Relaxed structures from a DFT study of these cases:
- Fe (Im-3m)
- pseudomorphic Fe on Pt(111)

They can include metastable forms and reference structures, such as a clean host or a free molecule. Learned potentials proposed many of the starting structures, and made any amorphous part.

Whole layers (FePt8, net moment 2.8 μB), relaxed in r2SCAN+rVV10 with the first 2 atoms held:
9
Lattice="2.7759 0 0 1.3879 2.404 0 0 0 37.9" pbc="T T F"
Pt 1.388 0.801 2
Pt 2.776 1.603 4.266
Pt 0 0 6.521
Pt 1.388 0.801 8.78
Pt 2.776 1.603 11.044
Pt 0.001 0.001 13.315
Pt 1.389 0.802 15.603
Pt 2.777 1.603 17.957
Fe 0.001 0.001 19.986

Whole layers (FePt8, net moment 4.2 μB), relaxed in r2SCAN+rVV10 with the first 2 atoms held:
9
Lattice="2.7759 0 0 1.3879 2.404 0 0 0 37.9" pbc="T T F"
Pt 1.388 0.801 2
Pt 2.776 1.603 4.266
Pt 1.388 2.403 6.521
Pt 1.388 0.799 8.779
Pt 2.776 1.599 11.044
Pt 1.388 2.4 13.315
Pt 1.388 0.796 15.6
Pt 2.776 1.598 17.951
Fe 1.388 0.797 19.985

Whole layers (FePt8, net moment 3.2 μB), relaxed in PBEsol with the first 2 atoms held:
9
Lattice="2.7707 0 0 1.3854 2.3995 0 0 0 37.8295" pbc="T T F"
Pt 1.385 0.8 1.996
Pt 2.771 1.6 4.259
Pt 0 0 6.509
Pt 1.385 0.8 8.763
Pt 2.771 1.6 11.024
Pt 0 0 13.288
Pt 1.385 0.8 15.568
Pt 2.771 1.6 17.902
Fe 0 0 19.923

Whole layers (FePt8, net moment 3.3 μB), relaxed in rev-vdW-DF2 with the first 2 atoms held:
9
Lattice="2.7964 0 0 1.3982 2.4218 0 0 0 38.1801" pbc="T T F"
Pt 1.398 0.807 2.015
Pt 2.796 1.615 4.298
Pt 0 0 6.569
Pt 1.399 0.807 8.843
Pt 2.797 1.615 11.124
Pt 0.001 0 13.409
Pt 1.399 0.808 15.711
Pt 2.798 1.615 18.072
Fe 0.002 0.001 20.108

Whole layers (FePt8, net moment 3.3 μB), relaxed in RPBE with the first 2 atoms held:
9
Lattice="2.8235 0 0 1.4117 2.4452 0 0 0 38.5496" pbc="T T F"
Pt 1.412 0.815 2.034
Pt 2.823 1.63 4.34
Pt 0 0 6.632
Pt 1.412 0.815 8.928
Pt 2.824 1.63 11.231
Pt 0 0 13.539
Pt 1.412 0.815 15.865
Pt 2.824 1.63 18.255
Fe 0 0 20.316

Whole layers (Fe2Pt8, net moment 5.8 μB), relaxed in PBEsol with the first 2 atoms held:
10
Lattice="2.7707 0 0 1.3854 2.3995 0 0 0 37.8295" pbc="T T F"
Pt 1.385 0.8 1.996
Pt 2.771 1.6 4.259
Pt 1.386 2.399 6.509
Pt 1.386 0.8 8.764
Pt 2.771 1.599 11.025
Pt 1.386 2.399 13.289
Pt 1.386 0.799 15.566
Pt 2.771 1.599 17.888
Fe 0.001 0 19.945
Fe 1.386 0.8 21.699

Whole layers (Fe2Pt8, net moment 5.9 μB), relaxed in rev-vdW-DF2 with the first 2 atoms held:
10
Lattice="2.7964 0 0 1.3982 2.4218 0 0 0 38.1801" pbc="T T F"
Pt 1.398 0.807 2.015
Pt 2.796 1.615 4.298
Pt 1.398 2.421 6.569
Pt 1.398 0.807 8.844
Pt 2.796 1.614 11.125
Pt 1.398 2.421 13.409
Pt 1.398 0.807 15.709
Pt 2.796 1.614 18.057
Fe 1.398 2.421 20.13
Fe 1.398 0.807 21.9

Whole layers (Fe2Pt8, net moment 6.1 μB), relaxed in RPBE with the first 2 atoms held:
10
Lattice="2.8235 0 0 1.4117 2.4452 0 0 0 38.5496" pbc="T T F"
Pt 1.412 0.815 2.034
Pt 2.823 1.63 4.34
Pt 0 0 6.631
Pt 1.412 0.815 8.928
Pt 2.823 1.63 11.231
Pt 0 0 13.538
Pt 1.412 0.815 15.862
Pt 2.824 1.63 18.24
Fe 0 0 20.337
Fe 1.412 0.815 22.168

Whole layers (Fe2Pt8, net moment 5.8 μB), relaxed in r2SCAN+rVV10 with the first 2 atoms held:
10
Lattice="2.7759 0 0 1.3879 2.404 0 0 0 37.9" pbc="T T F"
Pt 1.388 0.801 2
Pt 2.776 1.603 4.266
Pt 2.775 0 6.521
Pt 1.387 0.802 8.78
Pt 2.774 1.603 11.044
Pt 2.773 0.001 13.315
Pt 1.385 0.803 15.602
Pt 2.772 1.604 17.944
Fe 2.772 0.002 19.993
Fe 1.384 0.803 21.856

Whole layers (Fe2Pt8, net moment 5.8 μB), relaxed in r2SCAN+rVV10 with the first 2 atoms held:
10
Lattice="2.7759 0 0 1.3879 2.404 0 0 0 37.9" pbc="T T F"
Pt 1.388 0.801 2
Pt 2.776 1.603 4.266
Pt 0 0 6.521
Pt 1.388 0.801 8.779
Pt 2.777 1.603 11.043
Pt 0.001 0 13.312
Pt 1.389 0.802 15.6
Pt 2.777 1.603 17.942
Fe 0.001 0 20.015
Fe 2.777 1.603 21.869

Whole layers (Fe2Pt8, net moment 7.1 μB), relaxed in r2SCAN+rVV10 with the first 2 atoms held:
10
Lattice="2.7759 0 0 1.3879 2.404 0 0 0 37.9" pbc="T T F"
Pt 1.388 0.801 2
Pt 2.776 1.603 4.266
Pt 2.775 0 6.521
Pt 1.387 0.802 8.779
Pt 2.774 1.603 11.044
Pt 2.774 0.001 13.313
Pt 1.386 0.802 15.596
Pt 2.773 1.604 17.939
Fe 1.385 0.803 20.012
Fe 2.773 1.605 21.875

Whole layers (Fe2Pt8, net moment 7.3 μB), relaxed in r2SCAN+rVV10 with the first 2 atoms held:
10
Lattice="2.7759 0 0 1.3879 2.404 0 0 0 37.9" pbc="T T F"
Pt 1.388 0.801 2
Pt 2.776 1.603 4.266
Pt 0 0.001 6.521
Pt 1.388 0.803 8.78
Pt 2.777 1.606 11.045
Pt 2.777 0.005 13.316
Pt 1.389 0.807 15.601
Pt 2.778 1.61 17.942
Fe 1.389 0.809 19.996
Fe 2.778 0.007 21.86

Whole layers (Fe3Pt8, net moment 8.6 μB), relaxed in r2SCAN+rVV10 with the first 2 atoms held:
11
Lattice="2.7759 0 0 1.3879 2.404 0 0 0 37.9" pbc="T T F"
Pt 1.388 0.801 2
Pt 2.776 1.603 4.266
Pt 0 0.001 6.521
Pt 1.389 0.803 8.779
Pt 2.778 1.604 11.044
Pt 0.002 0.001 13.314
Pt 1.391 0.801 15.602
Pt 2.779 1.602 17.949
Fe 1.391 2.404 19.989
Fe 1.391 0.802 21.916
Fe 1.39 2.403 23.786

Whole layers (Fe3Pt8, net moment 8.5 μB), relaxed in PBEsol with the first 2 atoms held:
11
Lattice="2.7707 0 0 1.3854 2.3995 0 0 0 37.8295" pbc="T T F"
Pt 1.385 0.8 1.996
Pt 2.771 1.6 4.259
Pt 0 0 6.508
Pt 1.386 0.8 8.762
Pt 2.771 1.6 11.023
Pt 0 0.001 13.288
Pt 1.386 0.801 15.568
Pt 2.772 1.601 17.896
Fe 0.001 0.001 19.93
Fe 1.387 0.801 21.823
Fe 2.772 1.601 23.626

Whole layers (Fe3Pt8, net moment 8.6 μB), relaxed in rev-vdW-DF2 with the first 2 atoms held:
11
Lattice="2.7964 0 0 1.3982 2.4218 0 0 0 38.1801" pbc="T T F"
Pt 1.398 0.807 2.015
Pt 2.796 1.615 4.298
Pt 1.398 2.421 6.569
Pt 1.397 0.807 8.843
Pt 2.795 1.614 11.124
Pt 4.193 2.421 13.41
Pt 1.397 0.806 15.712
Pt 2.795 1.613 18.066
Fe 4.193 2.421 20.115
Fe 1.397 0.806 22.02
Fe 2.795 1.614 23.841

Whole layers (Fe3Pt8, net moment 8.8 μB), relaxed in RPBE with the first 2 atoms held:
11
Lattice="2.8235 0 0 1.4117 2.4452 0 0 0 38.5496" pbc="T T F"
Pt 1.412 0.815 2.034
Pt 2.823 1.63 4.34
Pt 0 0 6.631
Pt 1.411 0.815 8.927
Pt 2.823 1.63 11.23
Pt 0 0 13.538
Pt 1.413 0.815 15.863
Pt 2.825 1.631 18.248
Fe 0.003 0.002 20.324
Fe 1.415 0.817 22.284
Fe 2.827 1.633 24.154

Whole layers (Fe3Pt8, net moment 8.5 μB), relaxed in r2SCAN+rVV10 with the first 2 atoms held:
11
Lattice="2.7759 0 0 1.3879 2.404 0 0 0 37.9" pbc="T T F"
Pt 1.388 0.801 2
Pt 2.776 1.603 4.266
Pt 2.776 0 6.521
Pt 1.387 0.802 8.78
Pt 2.775 1.603 11.044
Pt 2.775 0.001 13.314
Pt 1.387 0.802 15.602
Pt 2.775 1.603 17.95
Fe 2.775 0.002 19.992
Fe 1.387 0.801 21.913
Fe 2.776 1.603 23.776

Whole layers (Fe3Pt8, net moment 8.5 μB), relaxed in r2SCAN+rVV10 with the first 2 atoms held:
11
Lattice="2.7759 0 0 1.3879 2.404 0 0 0 37.9" pbc="T T F"
Pt 1.388 0.801 2
Pt 2.776 1.603 4.266
Pt 0.001 0 6.521
Pt 1.389 0.801 8.779
Pt 2.778 1.603 11.044
Pt 1.39 2.403 13.313
Pt 1.391 0.8 15.601
Pt 2.779 1.602 17.947
Fe 1.391 2.403 20.013
Fe 2.779 1.604 21.92
Fe 0.002 0.001 23.787

Whole layers (Fe3Pt8, net moment 8.5 μB), relaxed in r2SCAN+rVV10 with the first 2 atoms held:
11
Lattice="2.7759 0 0 1.3879 2.404 0 0 0 37.9" pbc="T T F"
Pt 1.388 0.801 2
Pt 2.776 1.603 4.266
Pt 1.388 2.403 6.521
Pt 1.388 0.801 8.779
Pt 2.776 1.603 11.045
Pt 0 0 13.314
Pt 1.387 0.801 15.602
Pt 2.776 1.603 17.948
Fe 1.388 2.404 20.011
Fe 2.775 1.602 21.934
Fe 1.387 0.801 23.798

Whole layers (Fe3Pt8, net moment 9.6 μB), relaxed in r2SCAN+rVV10 with the first 2 atoms held:
11
Lattice="2.7759 0 0 1.3879 2.404 0 0 0 37.9" pbc="T T F"
Pt 1.388 0.801 2
Pt 2.776 1.603 4.266
Pt 0.001 0.001 6.521
Pt 1.39 0.804 8.779
Pt 2.779 1.606 11.044
Pt 0.005 0.004 13.314
Pt 1.395 0.806 15.599
Pt 2.784 1.607 17.945
Fe 1.398 0.806 20.01
Fe 2.787 1.608 21.935
Fe 0.011 0.005 23.799

Whole layers (Fe3Pt8, net moment 9.8 μB), relaxed in r2SCAN+rVV10 with the first 2 atoms held:
11
Lattice="2.7759 0 0 1.3879 2.404 0 0 0 37.9" pbc="T T F"
Pt 1.388 0.801 2
Pt 2.776 1.603 4.266
Pt 0 0.001 6.521
Pt 1.388 0.802 8.779
Pt 2.776 1.604 11.044
Pt 2.777 0.002 13.313
Pt 1.389 0.803 15.598
Pt 2.776 1.605 17.945
Fe 1.388 0.803 20.013
Fe 2.776 1.605 21.923
Fe 1.388 0.803 23.792

Whole layers (Fe3Pt8, net moment 9.9 μB), relaxed in r2SCAN+rVV10 with the first 2 atoms held:
11
Lattice="2.7759 0 0 1.3879 2.404 0 0 0 37.9" pbc="T T F"
Pt 1.388 0.801 2
Pt 2.776 1.603 4.266
Pt 4.163 2.404 6.522
Pt 1.387 0.801 8.78
Pt 2.775 1.603 11.045
Pt 2.774 0 13.315
Pt 1.386 0.801 15.601
Pt 2.773 1.602 17.946
Fe 1.385 0.801 19.989
Fe 4.161 2.403 21.921
Fe 1.385 0.8 23.789

Whole layers (Fe3Pt8, net moment 9.6 μB), relaxed in r2SCAN+rVV10 with the first 2 atoms held:
11
Lattice="2.7759 0 0 1.3879 2.404 0 0 0 37.9" pbc="T T F"
Pt 1.388 0.801 2
Pt 2.776 1.603 4.266
Pt 0 0 6.521
Pt 1.387 0.801 8.779
Pt 2.775 1.603 11.044
Pt 2.775 0 13.313
Pt 1.387 0.801 15.599
Pt 2.775 1.603 17.944
Fe 1.387 0.802 19.991
Fe 2.775 0.001 21.913
Fe 2.775 1.604 23.774

Whole layers (FePt8, net moment 3.5 μB), relaxed in r2SCAN+rVV10 with the first 2 atoms held:
9
Lattice="2.7759 0 0 1.3879 2.404 0 0 0 37.9" pbc="T T F"
Pt 1.388 0.801 2
Pt 2.776 1.603 4.266
Pt 4.163 2.403 6.52
Pt 1.386 0.8 8.776
Pt 2.775 1.602 11.045
Pt 4.163 2.403 13.334
Pt 1.388 0.801 15.681
Fe 2.776 1.603 17.745
Pt 0 0 19.804

Whole layers (FePt8, net moment 3.3 μB), relaxed in r2SCAN+rVV10 with the first 2 atoms held:
9
Lattice="2.7759 0 0 1.3879 2.404 0 0 0 37.9" pbc="T T F"
Pt 1.388 0.801 2
Pt 2.776 1.603 4.266
Pt 2.776 0 6.521
Pt 1.387 0.801 8.778
Pt 2.775 1.603 11.047
Pt 2.775 0 13.336
Pt 1.387 0.801 15.684
Fe 2.775 1.603 17.756
Pt 1.387 0.801 19.824

Whole layers (FePt8, net moment 3.6 μB), relaxed in PBEsol with the first 2 atoms held:
9
Lattice="2.7707 0 0 1.3854 2.3995 0 0 0 37.8295" pbc="T T F"
Pt 1.385 0.8 1.996
Pt 2.771 1.6 4.259
Pt 0 0 6.507
Pt 1.385 0.8 8.759
Pt 2.771 1.6 11.021
Pt 0 0 13.299
Pt 1.385 0.8 15.628
Fe 2.77 1.6 17.682
Pt 1.385 0.8 19.728

Whole layers (FePt8, net moment 3.6 μB), relaxed in rev-vdW-DF2 with the first 2 atoms held:
9
Lattice="2.7964 0 0 1.3982 2.4218 0 0 0 38.1801" pbc="T T F"
Pt 1.398 0.807 2.015
Pt 2.796 1.615 4.298
Pt 0 0 6.568
Pt 1.398 0.807 8.841
Pt 2.796 1.615 11.124
Pt 0 0 13.427
Pt 1.398 0.807 15.782
Fe 2.796 1.615 17.85
Pt 1.398 0.807 19.912

Whole layers (FePt8, net moment 3.7 μB), relaxed in RPBE with the first 2 atoms held:
9
Lattice="2.8235 0 0 1.4117 2.4452 0 0 0 38.5496" pbc="T T F"
Pt 1.412 0.815 2.034
Pt 2.823 1.63 4.34
Pt 0 0 6.63
Pt 1.411 0.815 8.925
Pt 2.823 1.63 11.231
Pt 2.823 0 13.557
Pt 1.411 0.815 15.943
Fe 2.823 1.63 18.043
Pt 1.411 0.815 20.139
